Relaxed structures from a DFT study of interstitial H near the interface of SiO2 on Si(001) under 1.5% biaxial tension

They can include metastable forms and reference structures, such as a clean host or a free molecule. Learned potentials proposed many of the starting structures, and made any amorphous part.

A periodic cell (H7O69Si133, charge -1), relaxed in HSE06:
209
Lattice="11.0519 0 0 0 11.0519 0 0.5807 0.1501 29.684" pbc="T T T"
O 2.87 8.302 0.143
O 8.451 2.736 0.247
Si 4.476 4.178 0.616
Si 1.711 7.2 0.589
Si 3.993 9.435 0.611
Si 1.329 1.266 0.68
Si 7.363 1.592 0.744
Si 7.607 7.495 0.749
Si 9.317 9.243 0.701
Si 9.572 3.807 0.833
Si 2.893 5.501 1.823
Si 8.459 5.591 1.939
Si 0.11 8.318 1.927
Si 5.685 8.323 1.894
Si 2.87 11.053 1.944
Si 5.766 2.807 2.014
Si 8.435 11.003 2.035
Si 0.066 2.629 2.122
Si 4.313 6.866 3.217
Si 4.299 1.392 3.268
Si 1.527 4.132 3.254
Si 7.09 4.218 3.348
Si 9.877 6.88 3.32
Si 1.484 9.689 3.307
Si 6.965 9.704 3.34
Si 9.79 1.272 3.453
Si 2.911 2.768 4.616
Si 2.913 8.266 4.573
Si 8.419 8.282 4.612
Si 5.634 0.031 4.683
Si 8.433 2.767 4.678
Si 0.185 5.5 4.656
Si 5.656 5.543 4.659
Si 0.151 11.001 4.745
Si 1.534 1.388 5.998
Si 7.034 1.403 6.013
Si 4.282 4.147 5.986
Si 9.843 4.126 6
Si 1.558 6.9 5.976
Si 7.051 6.919 5.991
Si 9.786 9.629 6.021
Si 4.258 9.656 5.972
Si 5.66 2.779 7.34
Si 2.917 5.527 7.345
Si 8.442 5.513 7.31
Si 0.146 8.255 7.322
Si 5.659 8.301 7.329
Si 2.895 11.042 7.326
Si 8.42 11.054 7.344
Si 0.154 2.75 7.359
Si 4.275 1.386 8.652
Si 9.807 1.373 8.704
Si 1.539 4.136 8.688
Si 7.064 4.147 8.672
Si 4.297 6.914 8.696
Si 9.826 6.876 8.661
Si 1.507 9.659 8.665
Si 7.028 9.684 8.686
Si 2.931 2.758 10.024
Si 8.42 2.767 10.044
Si 5.7 5.526 10.02
Si 11.199 5.505 10.017
Si 2.892 8.303 10.026
Si 8.428 8.262 9.972
Si 11.195 11.028 10.028
Si 5.636 11.087 10.008
Si 1.548 1.367 11.35
Si 9.787 9.62 11.326
Si 6.985 1.409 11.38
Si 4.334 4.141 11.365
Si 9.824 4.146 11.382
Si 1.534 6.877 11.358
Si 7.078 6.906 11.369
Si 4.256 9.727 11.361
Si 5.665 8.333 12.625
Si 8.352 10.994 12.603
Si 11.227 2.74 12.665
Si 2.965 5.519 12.686
Si 11.143 8.211 12.672
Si 5.662 2.811 12.814
Si 8.454 5.531 12.752
Si 2.899 11.087 12.774
Si 9.731 1.339 13.839
Si 1.573 4.129 13.998
Si 4.343 6.98 13.992
Si 1.462 9.592 13.961
Si 6.998 9.661 14.03
Si 9.84 6.868 14.147
Si 4.259 1.441 14.197
Si 7.106 4.19 14.164
Si 11.033 10.95 15.164
Si 8.621 2.758 15.334
Si 2.861 8.269 15.311
Si 11.238 5.374 15.392
Si 5.836 5.815 15.427
Si 8.387 8.305 15.403
Si 5.693 11.073 15.438
Si 3.034 3.037 15.54
O 0.978 0.972 15.879
Si 7.423 1.2 16.637
Si 4.245 4.697 16.633
Si 1.782 6.615 16.636
Si 4.119 9.74 16.627
Si 9.519 9.914 16.641
Si 10.129 3.841 16.804
Si 0.703 2.156 16.98
O 2.254 2.708 16.983
Si 7.03 7.205 16.997
O 3.044 5.696 17.178
O 8.462 11.073 17.162
H 3.217 10.663 17.374
O 6.848 2.06 17.912
O 5.074 4.06 17.89
O 1.029 7.291 17.925
O 10.126 9.12 17.948
Si 5.507 8.639 18.115
O 11.372 1.27 18.308
Si 6.392 3.452 18.595
O 7.609 4.524 18.671
O 9.665 6.585 18.731
Si 10.745 7.798 18.667
Si 8.112 6.072 18.858
O 6.106 9.925 18.974
O 4.909 7.624 19.274
Si 11.11 1.246 19.882
O 5.924 3.105 20.093
O 11.196 8.28 20.151
O 9.518 1.173 20.261
O 4.824 0.738 20.523
O 0.726 2.578 20.49
O 7.833 6.354 20.46
Si 5.801 10.506 20.455
O 0.708 10.924 20.485
O 3.342 2.876 20.741
Si 4.827 2.302 20.944
Si 4.705 7.768 20.874
O 1.76 4.967 21.085
Si 11.108 9.578 21.107
O 7.211 10.982 21.068
O 3.178 7.329 21.2
Si 8.759 0.232 21.344
Si 1.89 3.339 21.292
O 5.063 9.305 21.278
O 9.54 9.869 21.408
O 5.661 6.798 21.739
Si 7.138 6.169 21.907
Si 2.442 6.125 21.989
H 10.279 4.907 22.309
H 9.789 4.356 22.405
O 7.046 4.614 22.389
O 5.324 2.52 22.475
O 0.803 9.253 22.501
O 8.855 0.971 22.772
O 1.662 2.897 22.827
O 3.573 5.329 22.829
O 1.389 6.755 23.041
O 7.886 7 23.091
Si 6.289 3.511 23.312
H 2.097 3.376 23.535
Si 0.709 8.101 23.622
O 10.231 7.771 23.958
Si 8.22 1.232 24.217
O 7.308 2.572 24.155
O 5.386 4.333 24.38
Si 4.019 5.177 24.355
Si 8.771 7.305 24.407
O 7.355 10.965 24.66
O 2.797 4.335 25.027
O 4.219 6.635 25.01
O 1.428 8.599 24.972
O 9.472 1.516 25.209
O 8.901 5.924 25.264
O 8.15 8.511 25.324
O 5.628 8.896 25.431
H 2.896 10.614 25.426
Si 7.053 9.678 25.614
O 0.823 2.74 25.851
Si 4.706 7.727 26.099
Si 2.235 9.472 26.068
Si 10.375 2.271 26.31
Si 2.101 3.627 26.3
O 9.589 3.659 26.677
Si 9.164 5.235 26.703
O 3.388 8.477 26.69
O 3.234 2.698 26.98
O 5.468 4.163 27.102
O 7.032 10.326 27.112
O 5.554 6.863 27.198
O 1.202 10.061 27.183
O 1.667 4.807 27.3
O 5.449 1.451 27.445
O 10.377 6.068 27.418
O 10.611 1.153 27.479
O 7.774 5.375 27.52
Si 4.682 2.858 27.68
Si 6.184 5.471 27.767
Si 6.256 0.231 28.168
Si 11.285 10.894 28.186
Si 0.624 5.57 28.261
O 10.175 9.879 28.812
O 1.449 6.768 28.971
H 7.903 7.392 29.001
O 5.215 10.342 28.983
O 7.334 0.948 29.132
O 4.492 3.188 29.254
O 11.113 4.495 29.314
H 2.488 2.344 29.39
O 5.909 5.396 29.368
O 1.054 0.326 29.486

A periodic cell (H7O69Si133, charge -1), relaxed in HSE06:
209
Lattice="11.0519 0 0 0 11.0519 0 0.5807 0.1501 29.684" pbc="T T T"
O 2.869 8.318 0.175
O 8.452 2.752 0.281
Si 4.473 4.196 0.649
Si 1.709 7.217 0.621
Si 3.992 9.451 0.643
Si 1.325 1.288 0.713
Si 9.314 9.259 0.732
Si 7.362 1.609 0.778
Si 7.606 7.511 0.781
Si 9.57 3.824 0.867
Si 2.891 5.518 1.856
Si 5.685 8.339 1.925
Si 2.868 0.019 1.973
Si 5.764 2.823 2.044
Si 8.458 5.607 1.972
Si 0.108 8.335 1.957
Si 8.435 11.019 2.067
Si 0.067 2.651 2.157
Si 4.314 6.881 3.247
Si 4.3 1.406 3.298
Si 1.529 4.149 3.29
Si 1.484 9.704 3.335
Si 7.09 4.233 3.378
Si 9.879 6.895 3.351
Si 6.967 9.718 3.373
Si 9.792 1.286 3.483
Si 2.914 2.782 4.648
Si 2.915 8.281 4.6
Si 8.421 8.295 4.644
Si 5.635 0.045 4.714
Si 8.434 2.78 4.706
Si 0.187 5.517 4.69
Si 5.657 5.557 4.689
Si 0.154 11.014 4.775
Si 1.539 1.398 6.028
Si 7.038 1.416 6.043
Si 9.843 4.138 6.029
Si 4.287 4.159 6.017
Si 1.565 6.917 6.006
Si 7.053 6.93 6.021
Si 4.259 9.668 6.001
Si 9.791 9.641 6.052
Si 8.443 5.523 7.343
Si 0.156 2.761 7.382
Si 5.665 2.791 7.372
Si 2.925 5.544 7.372
Si 0.152 8.269 7.355
Si 5.661 8.311 7.358
Si 2.899 11.052 7.357
Si 8.425 11.064 7.373
Si 4.281 1.394 8.681
Si 9.816 1.382 8.731
Si 1.542 4.149 8.703
Si 7.068 4.157 8.71
Si 4.306 6.924 8.731
Si 9.832 6.883 8.688
Si 1.515 9.669 8.7
Si 7.033 9.692 8.711
Si 2.929 2.773 10.036
Si 11.209 5.511 10.039
Si 8.431 8.267 9.995
Si 5.643 11.091 10.036
Si 8.43 2.773 10.074
Si 5.707 5.537 10.063
Si 2.9 8.311 10.06
Si 11.202 11.041 10.061
Si 9.792 9.621 11.347
Si 1.565 1.384 11.373
Si 6.997 1.411 11.406
Si 4.319 4.147 11.389
Si 9.838 4.151 11.41
Si 1.537 6.879 11.385
Si 7.093 6.918 11.408
Si 4.272 9.731 11.394
Si 8.356 10.984 12.634
Si 11.245 2.752 12.698
Si 2.984 5.546 12.724
Si 11.165 8.234 12.691
Si 5.665 8.325 12.668
Si 5.653 2.808 12.821
Si 8.483 5.539 12.783
Si 2.903 11.092 12.791
Si 9.771 1.302 13.86
Si 1.612 4.134 14.034
Si 1.537 9.557 13.977
Si 4.296 7.041 14.052
Si 6.997 9.66 14.071
Si 4.29 1.416 14.218
Si 7.074 4.216 14.153
Si 9.861 6.897 14.179
Si 11.07 10.876 15.166
Si 8.477 2.652 15.274
Si 11.306 5.442 15.417
Si 5.823 5.844 15.429
Si 2.689 8.106 15.414
Si 8.382 8.292 15.44
Si 3.094 3.027 15.545
Si 5.653 11.012 15.509
O 1.043 0.851 15.931
Si 10.218 3.639 16.463
Si 4.013 9.638 16.59
Si 7.394 1.12 16.69
Si 4.304 4.678 16.662
Si 9.544 9.876 16.661
Si 0.804 2.04 16.997
O 2.316 2.651 16.988
Si 6.998 7.218 17.025
O 8.498 11.046 17.181
O 3.159 5.664 17.313
Si 1.531 5.897 17.348
H 3.191 10.606 17.376
H 9.79 4.046 17.818
O 5.169 3.977 17.856
O 6.952 2.017 17.994
O 10.152 9.109 17.985
O 1.048 7.27 18.107
Si 5.445 8.653 18.115
H 1.075 4.815 18.263
O 11.393 1.309 18.367
Si 6.465 3.423 18.624
O 7.67 4.52 18.681
O 9.643 6.575 18.752
Si 10.727 7.801 18.756
Si 8.078 6.097 18.892
O 6.04 9.959 18.958
O 4.919 7.633 19.313
Si 11.121 1.269 19.944
O 5.961 3.132 20.124
O 9.526 1.213 20.293
O 11.098 8.299 20.255
Si 5.779 10.54 20.445
O 4.815 0.782 20.545
O 0.745 2.598 20.544
O 7.804 6.362 20.494
O 0.698 10.936 20.535
O 3.366 2.941 20.768
Si 4.703 7.801 20.905
Si 4.845 2.344 20.971
O 7.205 11.011 21.028
O 1.75 5.001 21.134
O 3.174 7.362 21.235
Si 11.076 9.614 21.187
Si 1.91 3.377 21.334
O 5.056 9.345 21.292
Si 8.731 0.29 21.371
O 9.522 9.941 21.509
O 5.656 6.844 21.794
Si 2.437 6.163 22.03
Si 7.127 6.201 21.953
O 7.049 4.649 22.446
O 5.337 2.555 22.506
O 0.795 9.295 22.568
O 8.775 1.065 22.78
O 1.691 2.921 22.866
O 3.57 5.365 22.866
O 1.391 6.793 23.085
O 7.902 7.033 23.117
Si 6.283 3.547 23.364
H 2.114 3.406 23.578
Si 0.711 8.131 23.679
O 10.235 7.795 24.017
O 7.279 2.612 24.238
Si 8.196 1.275 24.255
O 5.37 4.369 24.421
Si 4.005 5.213 24.395
Si 8.77 7.33 24.447
O 7.351 10.99 24.689
O 1.435 8.621 25.028
O 2.783 4.364 25.058
O 4.201 6.667 25.054
O 9.472 1.539 25.223
O 8.892 5.943 25.296
O 8.145 8.536 25.359
O 5.625 8.92 25.464
H 2.899 10.642 25.471
Si 7.048 9.704 25.646
O 0.819 2.758 25.881
Si 4.705 7.755 26.141
Si 2.241 9.501 26.118
Si 10.369 2.289 26.335
Si 2.095 3.646 26.332
O 9.582 3.676 26.701
Si 9.159 5.253 26.734
O 3.395 8.51 26.743
O 3.234 2.718 27.004
O 5.466 4.184 27.135
O 7.031 10.352 27.143
O 5.558 6.885 27.231
O 1.206 10.09 27.229
O 1.664 4.823 27.337
O 10.375 6.084 27.445
O 10.598 1.169 27.501
O 5.445 1.471 27.479
O 7.772 5.392 27.554
Si 4.679 2.879 27.711
Si 6.182 5.491 27.802
Si 6.253 0.252 28.202
Si 11.275 10.918 28.222
Si 0.62 5.588 28.294
O 10.168 9.896 28.842
O 1.446 6.786 29.002
H 7.903 7.407 29.033
O 5.215 10.359 29.015
O 7.332 0.967 29.164
O 4.485 3.209 29.284
O 11.107 4.513 29.345
H 2.485 2.357 29.416
O 5.906 5.414 29.401
O 1.031 0.356 29.526

A periodic cell (H6O69Si133), relaxed in r2SCAN:
208
Lattice="11.0519 0 0 0 11.0519 0 0.5807 0.1501 29.684" pbc="T T T"
O 8.443 2.743 0.244
O 2.85 8.313 0.152
Si 4.45 4.177 0.637
Si 1.688 7.214 0.598
Si 3.973 9.444 0.623
Si 1.311 1.272 0.689
Si 7.581 7.503 0.742
Si 9.291 9.246 0.71
Si 7.352 1.603 0.754
Si 9.563 3.815 0.832
Si 2.866 5.506 1.834
Si 8.445 5.603 1.933
Si 0.092 8.335 1.94
Si 5.668 8.332 1.902
Si 2.865 0.022 1.954
Si 5.759 2.82 2.03
Si 8.425 11.015 2.05
Si 0.051 2.641 2.131
Si 4.296 6.875 3.227
Si 4.292 1.403 3.28
Si 1.506 4.141 3.269
Si 9.86 6.891 3.326
Si 1.473 9.71 3.318
Si 7.082 4.235 3.357
Si 6.951 9.714 3.352
Si 9.78 1.286 3.47
Si 2.899 2.777 4.625
Si 2.901 8.283 4.586
Si 8.408 8.295 4.626
Si 5.623 0.043 4.697
Si 8.423 2.787 4.694
Si 0.166 5.515 4.669
Si 5.645 5.557 4.674
Si 0.148 11.021 4.766
Si 1.534 1.407 6.029
Si 7.023 1.418 6.026
Si 9.827 4.149 6.023
Si 4.268 4.151 5.994
Si 1.544 6.915 5.986
Si 7.041 6.935 6.011
Si 9.78 9.645 6.032
Si 4.25 9.671 5.991
Si 2.903 5.533 7.347
Si 8.431 5.54 7.346
Si 11.189 8.273 7.339
Si 0.145 2.779 7.378
Si 5.648 2.791 7.355
Si 5.654 8.319 7.352
Si 2.9 11.057 7.359
Si 8.415 11.07 7.354
Si 4.289 1.397 8.694
Si 9.799 1.394 8.71
Si 1.518 4.172 8.717
Si 7.04 4.165 8.691
Si 4.288 6.908 8.692
Si 9.817 6.914 8.7
Si 1.505 9.668 8.686
Si 7.035 9.703 8.709
Si 2.915 2.78 10.031
Si 8.407 2.788 10.048
Si 5.685 5.548 10.047
Si 2.891 8.28 10.023
Si 8.427 8.3 10.027
Si 11.181 11.045 10.034
Si 11.19 5.557 10.068
Si 5.67 11.098 10.058
Si 1.539 1.375 11.344
Si 4.29 9.661 11.332
Si 7.038 1.43 11.441
Si 4.3 4.162 11.378
Si 9.774 4.192 11.383
Si 1.526 6.933 11.434
Si 7.068 6.927 11.403
Si 9.794 9.671 11.386
Si 11.189 2.781 12.616
Si 2.956 5.54 12.739
Si 5.684 8.336 12.702
Si 2.907 11.001 12.671
Si 8.429 11.051 12.737
Si 5.644 2.829 12.797
Si 8.424 5.567 12.803
Si 11.153 8.311 12.77
Si 4.292 1.287 14.021
Si 9.837 1.436 13.984
Si 1.495 4.138 13.973
Si 4.333 6.985 14.069
Si 1.504 9.701 14.084
Si 7.038 9.687 14.108
Si 7.015 4.235 14.186
Si 9.821 6.939 14.187
Si 2.681 2.499 15.204
Si 8.504 2.808 15.345
Si 11.324 0.221 15.386
Si 11.239 5.462 15.409
Si 2.873 8.298 15.39
Si 5.74 5.772 15.54
Si 8.474 8.415 15.514
Si 5.685 11.081 15.486
O 1.463 1.45 15.982
O 3.62 3.245 16.317
Si 10.219 3.742 16.622
Si 7.386 1.256 16.697
Si 1.769 6.65 16.708
Si 4.127 9.763 16.713
Si 9.655 10.099 16.778
Si 4.199 4.659 16.899
Si 7.026 7.236 17.044
O 8.488 0.13 17.224
O 2.955 5.651 17.272
H 3.208 10.696 17.437
Si 0.973 2.465 17.577
O 6.788 2.154 17.931
H 9.733 4.295 17.9
O 0.992 7.336 17.971
O 10.156 9.228 18.083
O 5.078 4.254 18.195
Si 5.507 8.649 18.195
O 11.202 1.194 18.333
Si 6.401 3.501 18.748
O 9.621 6.638 18.737
Si 10.72 7.839 18.746
O 7.646 4.549 18.791
Si 8.068 6.134 18.943
O 6.116 9.912 19.077
O 4.872 7.604 19.305
Si 11.036 1.142 19.947
O 5.98 3.032 20.22
O 9.449 1.074 20.328
O 11.156 8.214 20.258
O 0.694 2.474 20.526
O 7.819 6.428 20.539
O 0.672 10.838 20.534
O 4.812 0.704 20.631
Si 5.769 10.458 20.573
O 3.338 2.842 20.777
Si 4.636 7.713 20.912
Si 4.82 2.273 21.046
O 1.698 4.892 21.114
O 3.108 7.257 21.201
Si 11.088 9.513 21.222
O 7.172 10.886 21.232
Si 1.862 3.265 21.322
O 4.982 9.25 21.337
Si 8.723 0.165 21.468
O 9.526 9.812 21.554
O 5.595 6.737 21.766
Si 2.39 6.051 22.018
Si 7.094 6.171 21.973
O 7.057 4.601 22.417
O 5.289 2.525 22.58
O 0.826 9.198 22.59
O 8.851 0.978 22.847
O 3.55 5.271 22.837
O 1.639 2.821 22.857
O 1.359 6.68 23.093
O 7.799 7.019 23.164
Si 6.29 3.524 23.378
H 2.096 3.291 23.562
Si 0.686 8.024 23.695
O 10.189 7.719 23.965
O 7.305 2.586 24.227
Si 8.204 1.234 24.292
O 5.405 4.393 24.422
Si 4.001 5.179 24.374
Si 8.73 7.292 24.461
O 7.326 10.963 24.697
O 2.8 4.309 25.045
O 4.162 6.656 25.006
O 1.373 8.492 25.072
O 9.453 1.494 25.291
O 8.851 5.897 25.297
O 8.148 8.51 25.384
O 5.612 8.892 25.439
H 2.824 10.551 25.382
Si 7.035 9.671 25.651
O 0.802 2.747 25.875
Si 4.684 7.727 26.109
Si 2.202 9.434 26.101
Si 2.087 3.626 26.325
Si 10.366 2.273 26.369
O 9.572 3.657 26.732
Si 9.137 5.229 26.745
O 3.383 8.481 26.734
O 3.207 2.685 27.016
O 5.439 4.158 27.125
O 5.542 6.854 27.194
O 1.196 10.061 27.22
O 7.023 10.312 27.15
O 1.663 4.831 27.305
O 5.439 1.448 27.448
O 10.354 6.082 27.434
O 10.624 1.175 27.55
O 7.754 5.364 27.574
Si 4.661 2.847 27.703
Si 6.158 5.468 27.788
Si 6.239 0.232 28.186
Si 11.277 10.889 28.227
Si 0.611 5.586 28.266
O 10.145 9.877 28.821
O 1.425 6.795 28.976
H 7.871 7.412 28.992
O 5.185 10.35 28.993
O 7.318 0.951 29.151
O 4.482 3.165 29.286
O 11.114 4.496 29.317
H 2.424 2.338 29.361
O 5.866 5.409 29.389
O 1.038 0.284 29.55
